Relaxed point defects in In2S2Se (I41/amd)

Each is one defect in a periodic cell, named by the atoms that it adds and removes. Nearby atoms may have rearranged, and its site needn't be the most stable one. Unless it was free, the lattice is the bulk crystal's, which may come from another functional.

One interstitial In atom (In33S32Se16, charge +1), loosely relaxed in r2SCAN:
81
Lattice="-7.7374 -7.7374 0 7.7374 -7.7374 0 -3.8687 -3.8687 16.4667" pbc="T T T"
S -1.859 -13.534 0.017
S -5.813 -5.836 0.002
S -1.861 -5.807 0.012
S 1.932 -5.768 0.008
In -3.863 -9.666 1.334
In 3.924 -9.672 1.434
Se 0.122 -11.793 2.582
Se -7.73 -7.836 2.589
Se 0.123 -7.548 2.588
Se 0.007 -3.762 2.594
In -1.834 -13.677 2.679
In -5.777 -6.017 2.671
In -1.832 -5.666 2.675
In 1.957 -5.58 2.675
S -3.78 -11.723 2.849
S -3.777 -7.612 2.848
S 3.861 -7.571 2.813
S -3.879 -4.037 2.812
In -1.368 -9.67 3.172
S -2.097 -13.528 5.348
S -2.096 -5.816 5.347
S -5.641 -5.814 5.372
S 2.097 -5.788 5.375
In 3.853 -11.503 5.478
Se 1.891 -9.672 5.537
Se 5.793 -9.671 5.543
In 3.851 -7.84 5.478
In -3.892 -11.556 5.617
Se -5.786 -9.673 5.577
In -3.892 -7.786 5.613
Se -1.943 -9.67 5.762
In -0.002 -13.531 6.775
In -0.002 -5.815 6.777
S 3.843 -11.559 8.139
S 3.842 -7.787 8.141
S -3.879 -11.553 8.237
In -5.858 -9.671 8.224
In 1.892 -9.674 8.194
In 5.76 -9.673 8.202
S -3.881 -7.786 8.232
S -7.766 -11.556 8.252
S -0.031 -11.551 8.292
S -7.772 -7.788 8.251
S -0.026 -7.793 8.296
In -1.995 -9.666 8.445
In -3.85 -13.585 9.696
In -3.858 -5.761 9.697
Se 1.983 -9.682 10.843
Se -1.971 -17.417 10.851
In -7.754 -11.502 10.921
Se -5.809 -9.671 10.859
In -7.766 -7.848 10.919
In 0.047 -11.519 10.955
Se -1.907 -9.671 11.025
In 0.063 -7.838 10.967
S 1.771 -13.555 11.052
S -5.957 -13.534 11.056
S -1.742 -13.542 11.058
S -1.742 -5.807 11.052
S 0.031 -15.311 13.582
S -7.696 -11.777 13.582
S 0.046 -11.788 13.608
S 0.061 -7.549 13.611
Se -3.812 -15.487 13.741
In -5.641 -13.527 13.688
In -1.977 -13.542 13.737
Se -3.803 -11.586 13.75
In -5.664 -5.818 13.686
In -1.996 -5.796 13.698
Se -3.83 -7.747 13.768
Se -3.839 -3.864 13.76
In -7.72 -9.676 14.938
In 0.023 -9.669 14.941
S -5.751 -5.808 16.345
In -3.808 -15.523 16.359
S -5.671 -13.532 16.361
S -1.975 -13.542 16.412
In -3.799 -11.554 16.367
In -3.868 -7.73 16.402
S -1.963 -5.802 16.357
In -3.871 -3.877 16.395

One interstitial In atom (In33S32Se16, charge +2, atomic moments summing to 0.6 μB), relaxed in r2SCAN:
81
Lattice="-7.7374 -7.7374 0 7.7374 -7.7374 0 -3.8687 -3.8687 16.4667" pbc="T T T"
S -1.866 -13.525 0.034
S -5.819 -5.824 0.022
S -1.867 -5.817 0.032
S 1.926 -5.781 0.028
In -3.939 -9.669 1.291
In 3.885 -9.669 1.407
Se 0.104 -11.779 2.578
Se -7.686 -7.785 2.596
Se 0.103 -7.563 2.582
Se 0.052 -3.823 2.599
In -1.839 -13.678 2.688
In -5.713 -6.016 2.664
In -1.842 -5.666 2.685
In 2.026 -5.589 2.673
S -3.723 -11.669 2.842
S -3.725 -7.671 2.841
S 3.858 -7.572 2.82
S -3.883 -4.034 2.816
In -1.259 -9.672 3.225
S -2.102 -13.52 5.34
S -5.643 -5.801 5.347
S -2.101 -5.823 5.339
S 2.096 -5.805 5.352
In 3.859 -11.506 5.495
Se 1.904 -9.672 5.541
Se 5.796 -9.673 5.549
In 3.858 -7.839 5.501
In -3.911 -11.57 5.613
Se -5.778 -9.672 5.571
In -3.912 -7.773 5.606
Se -1.96 -9.67 5.721
In -0.008 -13.528 6.766
In -0.01 -5.816 6.768
S 3.844 -11.567 8.139
S 3.846 -7.778 8.145
S -3.848 -11.53 8.218
In -5.857 -9.671 8.221
In 1.901 -9.672 8.202
In 5.772 -9.676 8.203
S -7.757 -7.781 8.246
S -3.851 -7.809 8.213
S -7.751 -11.566 8.25
S -0.03 -11.54 8.277
S -0.026 -7.8 8.284
In -1.964 -9.665 8.48
In -3.845 -13.568 9.696
In -3.852 -5.775 9.693
Se -1.963 -17.417 10.843
Se 2.001 -9.68 10.849
In -7.743 -11.5 10.923
Se -5.797 -9.669 10.854
In -7.757 -7.848 10.917
S 1.772 -13.553 11.048
In 0.059 -11.508 10.954
In 0.076 -7.843 10.967
S -1.732 -5.81 11.044
S -5.955 -13.533 11.059
S -1.736 -13.536 11.055
Se -1.899 -9.667 11.062
S 0.011 -15.309 13.589
S -7.714 -11.776 13.598
S 0.028 -11.789 13.612
S 0.043 -7.55 13.624
Se -3.846 -15.484 13.73
In -5.675 -13.527 13.71
In -2.005 -13.542 13.708
Se -3.839 -11.587 13.736
In -5.685 -5.817 13.694
In -2.025 -5.796 13.667
Se 3.873 -11.597 13.762
Se -3.853 -7.751 13.768
In -7.717 -9.67 14.947
In 0.026 -9.676 14.949
In -3.82 -15.517 16.34
In -3.814 -11.558 16.347
S -2.019 -5.8 16.328
S -5.687 -13.534 16.44
S -1.999 -13.54 16.404
In 3.843 -11.598 16.393
In -3.887 -7.745 16.399
S -5.751 -5.808 16.377

S in place of one In atom (In31S33Se16, charge +1), loosely relaxed in r2SCAN:
80
Lattice="-7.7374 -7.7374 0 7.7374 -7.7374 0 -3.8687 -3.8687 16.4667" pbc="T T T"
S -1.892 -13.551 0.043
S 1.873 -13.538 0.01
In -7.717 -7.752 0.014
In -0.021 -7.748 0.017
S -1.875 -5.798 0.022
S 1.897 -5.812 0.046
In -3.868 -9.656 1.43
In 3.868 -9.673 1.474
Se -0.012 -11.604 2.612
Se 0.017 -3.865 2.621
In -1.845 -13.538 2.715
In 1.846 -13.524 2.685
Se -7.724 -7.732 2.652
Se -0.009 -7.723 2.655
In -1.848 -5.783 2.703
In 1.856 -5.795 2.722
S -3.863 -11.743 2.844
S -3.873 -7.558 2.828
S 3.877 -7.562 2.853
S -3.873 -4.024 2.858
S -2.096 -13.508 5.4
S -5.642 -5.77 5.391
S -2.125 -5.768 5.388
S 2.127 -5.77 5.394
In -3.832 -11.462 5.518
In 3.825 -11.473 5.541
Se -1.899 -9.628 5.525
Se 1.896 -9.632 5.528
In -3.863 -7.806 5.505
In 3.861 -7.808 5.526
Se 5.793 -9.654 5.596
Se -5.801 -9.647 5.589
In -0.003 -5.858 6.739
In 0.006 -13.507 6.788
In -1.942 -17.394 8.227
S -7.733 -11.569 8.223
S -3.754 -11.452 8.232
S 3.752 -11.452 8.241
In -5.791 -9.656 8.221
In -1.88 -9.488 8.159
In 1.872 -9.492 8.165
S -3.855 -7.737 8.202
S 3.849 -7.741 8.211
S -0.001 -11.466 8.297
S -7.736 -7.756 8.297
S -0.001 -7.74 8.361
In -3.899 -13.457 9.704
In -3.842 -5.727 9.707
In -7.732 -11.631 10.838
In -0.004 -11.749 10.864
Se -9.659 -9.714 10.86
Se -5.805 -9.712 10.859
Se -1.81 -9.653 11.022
Se 1.805 -9.655 11.027
In -7.733 -7.892 10.958
S -5.935 -13.558 11.077
S -1.793 -13.587 11.086
S 1.788 -13.585 11.088
S -1.804 -5.82 11.078
S -0.004 -8.306 11.4
S -0.002 -7.864 13.448
S -0.003 -15.364 13.612
In -5.577 -13.351 13.611
S -0.002 -11.873 13.573
S -7.738 -11.831 13.579
In -2.161 -5.621 13.61
Se -3.92 -15.433 13.792
In -2.016 -13.576 13.786
Se -3.744 -11.507 13.829
Se 3.739 -11.514 13.827
Se -3.824 -7.7 13.797
In -5.728 -5.844 13.789
In -7.733 -9.728 15.004
In 0.002 -9.893 15.057
S -5.791 -13.547 16.319
S -1.944 -5.813 16.317
In -3.905 -15.46 16.438
S -1.984 -13.542 16.43
In -3.833 -7.724 16.446
S -5.756 -5.806 16.431

Se in place of one In atom (In31S32Se17, charge +1), loosely relaxed in r2SCAN:
80
Lattice="-7.7374 -7.7374 0 7.7374 -7.7374 0 -3.8687 -3.8687 16.4667" pbc="T T T"
S -1.896 -13.548 0.031
S 1.89 -13.548 0.026
S -1.891 -5.808 0.031
S 1.893 -5.813 0.03
In -3.87 -9.669 1.454
In 3.867 -9.671 1.467
Se -0.006 -11.6 2.632
Se -7.731 -7.741 2.637
Se -0.006 -7.744 2.638
Se 0.008 -3.867 2.641
In -1.839 -13.54 2.7
In 1.838 -13.534 2.696
In -1.836 -5.8 2.706
In 1.839 -5.807 2.704
S -3.869 -7.568 2.85
S -3.868 -11.767 2.855
S 3.869 -7.565 2.857
S -3.868 -4.033 2.861
S -2.101 -13.52 5.391
S -5.637 -5.784 5.389
S -2.104 -5.797 5.402
S 2.106 -5.794 5.401
In -3.852 -11.49 5.517
In 3.853 -11.495 5.522
In -3.873 -7.824 5.515
In 3.87 -7.82 5.52
Se -5.81 -9.667 5.594
Se 5.804 -9.667 5.595
Se -1.901 -9.642 5.573
Se 1.902 -9.644 5.574
In 0.001 -13.516 6.77
In 0.001 -5.779 6.77
In -1.926 -17.385 8.231
S -3.829 -11.521 8.213
S 3.829 -11.519 8.217
In -1.944 -9.653 8.199
In 1.943 -9.657 8.201
In -5.805 -9.647 8.233
S -3.858 -7.774 8.194
S 3.855 -7.776 8.192
S -7.735 -11.552 8.283
S 0.001 -11.518 8.319
S -7.734 -7.754 8.288
S 0.001 -7.803 8.341
In -3.858 -13.524 9.696
In -3.877 -5.786 9.701
Se -1.954 -17.413 10.872
In -7.738 -11.522 10.93
Se -5.782 -9.673 10.875
Se -1.88 -9.586 10.928
Se 1.884 -9.587 10.93
Se 0.002 -7.937 10.948
In 0 -11.577 10.957
In -7.739 -7.844 10.952
S -5.946 -13.54 11.057
S -1.769 -13.529 11.088
S 1.768 -13.529 11.089
S -1.789 -5.802 11.06
S -0.001 -7.645 13.498
S -0.001 -15.322 13.608
S -7.742 -11.806 13.59
S 0 -11.792 13.598
In -5.681 -13.522 13.701
In -2.062 -5.791 13.706
Se -3.875 -15.478 13.808
In -2.028 -13.555 13.779
Se -3.845 -11.595 13.805
Se 3.843 -11.599 13.806
Se -3.868 -7.749 13.814
In -5.711 -5.822 13.781
In -7.736 -9.698 14.989
In -0.001 -9.707 14.995
S -5.776 -13.556 16.379
S -1.985 -13.544 16.426
S -5.755 -5.807 16.429
S -1.965 -5.822 16.38
In -3.88 -15.481 16.456
In -11.593 -11.612 16.457
In -3.885 -11.61 16.456
In -3.862 -7.745 16.462

In in place of one S atom (In33S31Se16, charge +1), loosely relaxed in r2SCAN:
80
Lattice="-7.7374 -7.7374 0 7.7374 -7.7374 0 -3.8687 -3.8687 16.4667" pbc="T T T"
S -1.882 -13.557 0.037
S 1.884 -13.538 0.025
In -0.032 -11.602 0.003
S -1.89 -5.783 0.005
S 1.891 -5.797 0.012
In -3.855 -9.588 1.438
In 3.847 -9.591 1.426
Se -0.006 -11.601 2.648
Se -7.723 -7.745 2.641
Se -0.01 -7.685 2.64
In 1.855 -5.751 2.643
In -1.855 -5.738 2.635
Se 0.009 -3.815 2.605
In -1.828 -13.555 2.691
In 1.837 -13.537 2.681
S -3.8 -11.682 2.808
S -3.936 -3.939 2.811
S -3.844 -7.527 2.867
S 3.851 -7.532 2.869
S -2.177 -5.615 5.243
S 2.18 -5.616 5.246
S -2.089 -13.462 5.393
In -3.78 -11.429 5.424
In 3.786 -11.43 5.434
S -5.645 -5.721 5.389
Se -5.657 -9.553 5.563
Se 5.662 -9.551 5.567
In -3.75 -7.685 5.589
In 3.753 -7.685 5.591
Se -1.763 -9.52 5.848
Se 1.775 -9.527 5.84
In -0.005 -5.576 6.545
In 0.004 -13.538 6.751
In 0.033 -8.004 7.774
In -1.913 -17.336 8.206
S -3.98 -11.68 8.16
S -7.732 -11.422 8.18
In -5.816 -9.597 8.206
S -3.762 -7.811 8.249
S -3.757 -3.943 8.163
S -7.734 -7.757 8.283
S 3.759 -7.814 8.254
S 0.003 -11.674 8.403
In -2.12 -10.051 8.474
In 2.124 -10.049 8.491
In -3.856 -13.602 9.777
In -3.872 -5.867 9.777
In -7.74 -11.544 10.848
Se -9.692 -9.702 10.848
Se -5.779 -9.71 10.85
In 0.022 -8.003 10.901
S -6.022 -13.614 11.017
Se -1.985 -9.799 11.048
In -7.732 -7.895 10.998
S -1.704 -5.88 11.012
S -1.762 -13.604 11.123
S 1.766 -13.604 11.123
In 0.002 -11.598 11.1
Se 2.009 -9.817 11.072
S -7.739 -11.78 13.544
S -0.004 -15.334 13.625
S 0.005 -7.616 13.556
In -5.725 -13.55 13.718
S -0.004 -11.829 13.698
In -2.006 -5.811 13.712
Se -3.894 -15.494 13.82
In -2.055 -13.574 13.787
Se -3.881 -11.624 13.787
Se -3.848 -7.749 13.805
In -5.693 -5.831 13.788
Se -3.856 -3.891 13.788
In -7.75 -9.713 14.979
In 0.014 -9.664 14.996
S -5.763 -13.52 16.382
S -2.02 -13.527 16.421
In -11.58 -11.611 16.445
In -3.892 -11.597 16.448
In -3.841 -7.716 16.442
S -5.747 -5.789 16.426
S -1.951 -5.784 16.38

In in place of one S atom (In33S31Se16, charge +3), relaxed in r2SCAN:
80
Lattice="-7.7374 -7.7374 0 7.7374 -7.7374 0 -3.8687 -3.8687 16.4667" pbc="T T T"
In 0 -11.655 0.03
In 0.005 -7.806 0.043
In 0.005 -0.058 0.02
S -1.892 -13.606 0.073
S -5.838 -5.862 0.056
S -1.838 -5.8 0.091
S 1.843 -5.805 0.102
In -3.88 -9.71 1.487
In 3.883 -9.714 1.484
In -1.82 -13.609 2.711
In 1.833 -13.6 2.697
Se 0.003 -11.662 2.679
Se -7.728 -7.805 2.675
Se 0.005 -7.765 2.69
In -1.86 -5.873 2.747
In 1.87 -5.871 2.75
Se 0.005 -3.902 2.754
S -3.853 -11.813 2.872
S -3.869 -7.618 2.912
S 3.877 -7.623 2.916
S -3.876 -4.074 2.873
S -2.102 -13.589 5.411
S -5.632 -5.848 5.407
S -1.966 -5.709 5.421
S 1.973 -5.711 5.421
In -0.003 -3.713 5.423
In -3.793 -11.57 5.478
In 3.792 -11.568 5.48
Se -5.712 -9.682 5.602
Se 5.71 -9.681 5.607
In -3.723 -7.689 5.573
In 3.719 -7.694 5.575
Se -1.886 -9.632 5.689
Se 1.88 -9.634 5.691
In 0.003 -13.614 6.798
In 0.003 -6.711 7.327
S 0.001 -3.866 8.05
S -3.938 -11.676 8.175
S -3.842 -7.85 8.191
S 3.837 -7.854 8.195
S -3.801 -3.936 8.174
S -0.003 -11.624 8.315
In -2.077 -9.951 8.286
In 2.073 -9.958 8.29
In -5.838 -9.741 8.281
S -7.738 -7.851 8.297
In -1.902 -2.002 8.289
In -3.856 -13.639 9.75
In -3.878 -5.898 9.747
Se -9.686 -9.729 10.909
Se -5.776 -9.728 10.903
Se -1.92 -9.655 10.853
Se 1.927 -9.668 10.86
In -0.008 -11.559 11.005
In -7.727 -11.522 11.039
In -7.734 -7.877 10.986
S -1.705 -5.843 11.028
S -6.01 -13.586 11.057
S -1.763 -13.578 11.111
S 1.753 -13.569 11.09
In 0.012 -7.873 11.183
S 0.009 -15.33 13.63
S -0.01 -11.789 13.642
S -7.727 -11.801 13.662
Se -3.851 -7.755 13.686
S -0.003 -7.592 13.71
Se -3.884 -15.502 13.848
In -2.037 -13.574 13.798
In -5.689 -13.541 13.811
In -5.709 -5.823 13.77
In -2.038 -5.793 13.768
Se -3.879 -3.885 13.83
Se -3.856 -11.618 13.852
In -7.714 -9.671 15.039
In -0.016 -9.717 15.069
In -3.863 -7.8 16.301
S -5.719 -5.89 16.448
S -5.761 -13.571 16.464
S -1.969 -13.577 16.453
S -2.017 -5.886 16.452

In in place of one S atom (In33S31Se16, charge +5), relaxed in r2SCAN:
80
Lattice="-7.7374 -7.7374 0 7.7374 -7.7374 0 -3.8687 -3.8687 16.4667" pbc="T T T"
S -1.851 -9.607 0.002
In -7.733 -7.748 0.041
S -1.866 -1.986 0.025
S 1.862 -1.983 0.025
S -1.895 -13.554 0.099
S 1.906 -13.546 0.078
In 0.002 -11.58 0.059
S -1.804 -5.8 0.093
S 1.8 -5.807 0.105
In -3.857 -9.657 1.496
In 3.856 -9.664 1.496
Se 0.004 -7.785 2.635
In -1.805 -13.588 2.706
In 1.821 -13.577 2.688
Se 0.004 -11.629 2.71
Se -7.725 -7.782 2.703
In -1.913 -5.834 2.7
In 1.921 -5.834 2.707
Se 0.003 -3.939 2.829
S -3.832 -11.784 2.901
S -3.898 -4.046 2.907
S -3.863 -7.59 2.962
S 3.873 -7.595 2.964
In -0.002 -7.757 5.197
S -2.078 -13.533 5.44
S -1.856 -5.869 5.433
S 1.863 -5.869 5.433
S -5.655 -5.79 5.435
In -3.827 -11.63 5.491
In 3.824 -11.624 5.5
Se -5.69 -9.746 5.6
Se 5.691 -9.746 5.608
In -3.865 -7.672 5.639
In 3.862 -7.678 5.638
In -0.003 -3.879 5.569
Se -1.914 -9.545 5.801
Se 1.908 -9.545 5.81
In 0.006 -13.519 6.911
S 0.005 -3.827 8.111
S -3.946 -11.679 8.158
S -3.887 -7.859 8.232
S 3.897 -7.868 8.231
S -3.786 -3.934 8.164
In -5.89 -9.751 8.318
In -9.572 -9.748 8.33
S -7.727 -7.811 8.295
S 0.003 -11.503 8.36
In -2.149 -9.925 8.433
In 2.153 -9.922 8.449
In -3.864 -13.64 9.783
In -3.867 -5.892 9.787
Se -9.683 -9.713 10.947
Se -5.765 -9.715 10.935
Se -1.938 -9.647 10.971
Se 1.93 -9.643 10.988
In -7.719 -7.87 11.004
S -6.029 -13.585 11.059
S -1.743 -13.577 11.098
S 1.755 -13.55 11.11
In -7.725 -11.497 11.106
In -0.003 -11.545 11.063
S -1.711 -5.825 11.073
In -0.013 -7.853 11.258
Se -3.855 -11.633 13.636
S 0.02 -15.323 13.657
S -7.722 -11.81 13.701
S -0.02 -11.801 13.682
Se -3.857 -7.742 13.743
In -5.685 -13.576 13.775
In -2.033 -13.613 13.772
S -0.018 -7.576 13.774
In -5.704 -5.807 13.795
In -2.061 -5.768 13.789
Se -3.882 -15.52 13.881
Se 3.848 -11.592 13.863
In -7.729 -9.674 15.038
In -0.006 -9.729 15.084
In -3.869 -11.582 16.222
In -3.87 -7.714 16.358
S -2.01 -13.481 16.46

In in place of one S atom (In33S31Se16, charge -1), relaxed in r2SCAN:
80
Lattice="-7.7374 -7.7374 0 7.7374 -7.7374 0 -3.8687 -3.8687 16.4667" pbc="T T T"
In 0.038 -11.758 0.013
S -2.07 -2.137 0.021
S -1.866 -9.753 0.052
S 1.91 -9.821 0.147
In 0.137 -7.894 0.133
In 7.551 -7.898 0.053
S -5.971 -6.051 0.124
S -1.79 -6.05 0.148
S 1.918 -5.867 0.117
S 5.794 -5.87 0.085
S 1.836 -2.019 0.051
In -3.882 -9.693 1.488
In 3.84 -9.72 1.679
In 1.751 -13.664 2.724
In -1.853 -13.565 2.72
Se -0.015 -11.662 2.685
Se -7.856 -7.865 2.724
In -1.79 -5.887 2.746
Se -0.029 -3.88 2.66
Se 0.063 -7.818 2.804
In 1.804 -5.793 2.76
S -3.882 -11.786 2.882
S -3.882 -7.604 2.893
S 3.848 -7.56 2.925
S -3.893 -4.157 2.89
S -2.126 -13.499 5.414
S -5.644 -5.791 5.4
S -2.108 -5.79 5.422
S 2.107 -5.759 5.429
In -3.864 -11.464 5.511
In 3.86 -11.489 5.478
In -3.87 -7.831 5.534
In 3.868 -7.819 5.539
Se -5.826 -9.652 5.592
Se -1.903 -9.646 5.579
Se 1.906 -9.648 5.578
Se -1.922 -1.921 5.57
In -0.009 -13.403 6.74
In -0.001 -5.716 6.769
S -7.749 -7.767 8.096
S -3.879 -11.484 8.188
S 3.888 -11.496 8.152
In -5.793 -9.671 8.241
In 5.789 -9.674 8.22
In -1.904 -9.607 8.213
In 1.918 -9.618 8.211
S -3.867 -7.764 8.166
S 3.874 -7.751 8.171
S -7.738 -11.502 8.34
S -0.002 -11.486 8.314
S 0.011 -7.696 8.266
In -3.92 -13.491 9.644
In -3.756 -5.754 9.607
In -0.01 -15.366 10.602
S 1.785 -13.414 10.793
Se -1.962 -9.522 10.841
Se 1.985 -9.535 10.835
Se -1.907 -17.252 10.902
S -1.755 -13.423 10.907
Se -5.839 -9.497 10.917
In 0.019 -7.697 10.92
S -5.947 -13.429 11.102
In -7.737 -11.397 11.065
In 0.004 -11.293 11.065
S -1.759 -5.7 11.099
In -5.419 -5.951 13.311
In -2.18 -13.644 13.507
S 0.061 -11.544 13.566
S 0.029 -7.496 13.605
S -7.717 -11.779 13.682
Se -4.051 -15.603 13.843
Se -3.595 -7.905 13.824
Se -3.833 -3.946 13.847
In -5.723 -13.545 13.874
Se -3.85 -11.672 13.9
In -1.946 -5.819 13.897
In 0.11 -14.823 14.347
In -0.032 -9.599 14.97
In -7.743 -9.69 15.155
In -3.937 -7.902 16.454

In in place of one S atom (In33S31Se16, charge -3), relaxed in r2SCAN:
80
Lattice="-7.7374 -7.7374 0 7.7374 -7.7374 0 -3.8687 -3.8687 16.4667" pbc="T T T"
In 0.018 -11.691 0.032
S -1.887 -9.705 0.048
In -0.054 -3.94 0.005
S 1.875 -1.967 0.048
S -1.936 -13.577 0.121
In 0.052 -7.82 0.133
In 7.641 -7.82 0.097
S 1.907 -5.833 0.126
S -1.903 -1.986 0.082
S 1.848 -9.718 0.171
S -5.916 -5.945 0.16
S -1.835 -5.941 0.166
In -3.873 -9.654 1.508
In 3.88 -9.667 1.564
Se -0.031 -11.632 2.702
In 1.825 -5.805 2.747
Se 0.003 -3.87 2.68
In -1.835 -13.581 2.755
In 1.772 -13.605 2.76
Se -7.783 -7.821 2.766
Se 0.022 -7.773 2.801
In -1.806 -5.834 2.763
S -3.868 -11.768 2.874
S -3.882 -7.57 2.907
S 3.861 -7.551 2.926
S -3.887 -4.082 2.876
S -2.096 -13.506 5.424
S -5.656 -5.769 5.417
S -2.118 -5.762 5.403
S 2.113 -5.753 5.401
In -3.856 -11.427 5.466
In 3.857 -11.429 5.457
Se -5.837 -9.609 5.565
Se -1.907 -9.605 5.559
Se 1.901 -9.607 5.563
Se 5.828 -9.604 5.567
In -3.877 -7.788 5.571
In 3.868 -7.781 5.588
In 0.001 -5.788 6.74
In -0.003 -13.526 6.827
S -3.867 -11.504 8.063
S 3.867 -11.509 8.058
S -7.745 -11.568 8.239
In -5.815 -9.688 8.208
In 5.787 -9.667 8.218
In -1.941 -9.619 8.212
In 1.928 -9.635 8.215
S -3.862 -7.739 8.183
S 3.853 -7.731 8.201
S -0.011 -11.503 8.256
S -7.743 -7.791 8.312
S 0 -7.746 8.25
In -3.77 -5.682 9.64
In -3.913 -13.408 9.669
Se -9.77 -9.807 10.811
Se -5.69 -9.826 10.801
Se -1.971 -9.599 10.84
Se 1.949 -9.638 10.838
S -1.851 -13.404 10.943
S 1.878 -13.388 10.87
In -7.736 -11.503 10.959
In -0.04 -11.458 10.971
In -7.716 -7.846 10.96
In 0.01 -7.811 10.951
S -5.975 -13.542 11.082
S -1.733 -5.801 11.078
In -5.567 -5.793 13.529
S 0.042 -11.528 13.566
S 0.022 -7.528 13.632
In 0.044 -15.181 13.672
In -2.075 -13.52 13.711
S -7.714 -11.851 13.654
In -5.709 -13.551 13.81
In -1.963 -5.819 13.848
Se -4.033 -15.57 13.884
Se -3.874 -11.622 13.926
Se -3.647 -7.842 13.86
Se -3.805 -3.887 13.898
In -0.021 -9.599 14.998
In -7.747 -9.722 15.089

In in place of one S atom (In33S31Se16, charge +2, atomic moments summing to 0.7 μB), loosely relaxed in r2SCAN:
80
Lattice="-7.7374 -7.7374 0 7.7374 -7.7374 0 -3.8687 -3.8687 16.4667" pbc="T T T"
In 0 -11.66 0.019
In 0.003 -7.801 0.037
In 0.01 -0.061 0.022
S -1.879 -13.604 0.081
S -5.845 -5.858 0.057
S -1.86 -5.828 0.059
S 1.866 -5.833 0.075
In -3.868 -9.701 1.476
In 3.877 -9.706 1.474
In -1.819 -13.606 2.729
In 1.841 -13.597 2.712
Se 0.008 -11.66 2.672
Se -7.723 -7.805 2.676
Se 0.004 -7.778 2.687
In -1.852 -5.867 2.721
In 1.863 -5.868 2.729
Se 0.008 -3.901 2.656
S -3.855 -11.806 2.87
S -3.854 -7.613 2.892
S 3.868 -7.619 2.895
S -3.87 -4.067 2.875
S -2.106 -13.574 5.414
S -5.632 -5.833 5.411
S -1.99 -5.739 5.413
S 1.991 -5.734 5.411
In -0.01 -3.732 5.407
In -3.798 -11.56 5.492
In 3.797 -11.563 5.501
Se -5.712 -9.66 5.603
Se 5.704 -9.654 5.617
In -3.706 -7.73 5.568
In 3.7 -7.729 5.572
Se -1.843 -9.674 5.701
Se 1.838 -9.674 5.702
In 0 -13.583 6.78
In -0.001 -6.662 7.328
S -3.945 -11.681 8.195
S 3.81 -7.852 8.213
S -3.822 -7.846 8.21
S -3.8 -3.941 8.201
S -0.002 -3.843 8.161
S -0.007 -11.63 8.347
In -2.081 -9.954 8.29
In 2.064 -9.96 8.293
In -9.655 -9.709 8.294
In -5.829 -9.71 8.281
S -7.742 -7.829 8.296
In -3.86 -13.653 9.765
In -3.874 -5.915 9.766
Se -9.692 -9.703 10.917
Se -5.774 -9.702 10.904
Se -1.922 -9.652 10.861
Se 1.924 -9.663 10.866
In -0.009 -11.551 11.02
In -7.73 -11.516 10.951
In -7.733 -7.867 10.987
S -1.713 -5.849 11.048
S -6.006 -13.59 11.07
S -1.764 -13.57 11.118
S 1.756 -13.563 11.104
In 0.009 -7.867 11.169
S 0.011 -15.339 13.639
S -7.728 -11.803 13.617
S -0.005 -11.8 13.645
Se -3.842 -7.76 13.731
S 0.002 -7.603 13.705
Se -3.885 -15.507 13.831
In -2.036 -13.587 13.796
In -5.692 -13.543 13.795
Se -3.85 -11.623 13.845
In -5.702 -5.833 13.776
In -2.032 -5.79 13.769
Se -3.879 -3.882 13.83
In -7.729 -9.704 15.023
In 0.004 -9.731 15.066
S -1.979 -13.586 16.45
In -3.86 -7.802 16.353
S -5.733 -5.874 16.442
S -1.991 -5.862 16.438
S -5.752 -13.58 16.45

In in place of one S atom (In33S31Se16, charge +4, atomic moments summing to 0.6 μB), relaxed in r2SCAN:
80
Lattice="-7.7374 -7.7374 0 7.7374 -7.7374 0 -3.8687 -3.8687 16.4667" pbc="T T T"
In -7.732 -7.736 0.036
S -1.865 -1.968 0.014
S 1.866 -1.966 0.012
S -1.894 -13.553 0.103
S 1.905 -13.545 0.08
In 0 -11.583 0.06
S -1.818 -5.794 0.089
S 1.816 -5.802 0.102
In -3.859 -9.658 1.485
In 3.859 -9.664 1.484
In -1.807 -13.585 2.727
In 1.825 -13.575 2.705
Se 0.004 -11.625 2.708
Se -7.725 -7.78 2.695
Se 0.005 -7.749 2.669
In -1.916 -5.815 2.698
In 1.924 -5.815 2.706
Se 0.004 -3.917 2.797
S -3.831 -11.772 2.869
S -3.862 -7.591 2.947
S 3.872 -7.597 2.949
S -3.899 -4.034 2.874
In -0.001 -7.733 5.314
S -2.083 -13.55 5.433
S -5.653 -5.809 5.428
S -1.937 -5.79 5.41
S 1.942 -5.793 5.411
In -3.875 -11.617 5.482
In -3.863 -3.881 5.491
Se -5.75 -9.704 5.617
Se 5.753 -9.708 5.624
In -3.853 -7.693 5.629
In 3.851 -7.702 5.626
In 0 -3.894 5.591
Se -1.939 -9.624 5.768
Se 1.935 -9.626 5.774
In 0.004 -13.559 6.867
S -3.964 -11.685 8.182
S -7.734 -11.557 8.158
S -3.866 -7.867 8.233
S 3.872 -7.871 8.231
S -3.771 -3.943 8.189
In -9.58 -9.73 8.334
In -5.887 -9.733 8.325
S -7.73 -7.8 8.334
S 0.003 -11.547 8.35
In -2.143 -9.961 8.396
In 2.146 -9.958 8.409
In -3.868 -13.643 9.782
In -3.863 -5.899 9.785
Se -5.765 -9.719 10.948
Se -1.933 -9.656 10.942
In -0.004 -11.557 11.044
Se -9.688 -9.714 10.956
Se 1.928 -9.656 10.956
In -7.721 -7.879 11.025
S -6.025 -13.597 11.071
S -1.751 -13.582 11.11
S 1.761 -13.56 11.118
In -7.729 -11.51 11.055
S -1.711 -5.841 11.079
In -0.008 -7.867 11.253
S 0.015 -15.319 13.668
S -7.726 -11.804 13.681
S -0.015 -11.796 13.673
Se -3.855 -11.619 13.688
In -5.688 -13.558 13.782
In -2.038 -13.598 13.78
Se -3.853 -7.739 13.767
S -0.011 -7.582 13.769
In -5.7 -5.806 13.795
In -2.055 -5.767 13.788
Se -3.885 -15.51 13.88
Se 3.851 -11.59 13.855
In -7.732 -9.681 15.038
In -0.001 -9.729 15.084
In -3.869 -11.587 16.295
In -3.867 -7.707 16.39
S -5.727 -13.484 16.464
S -2.006 -13.49 16.457
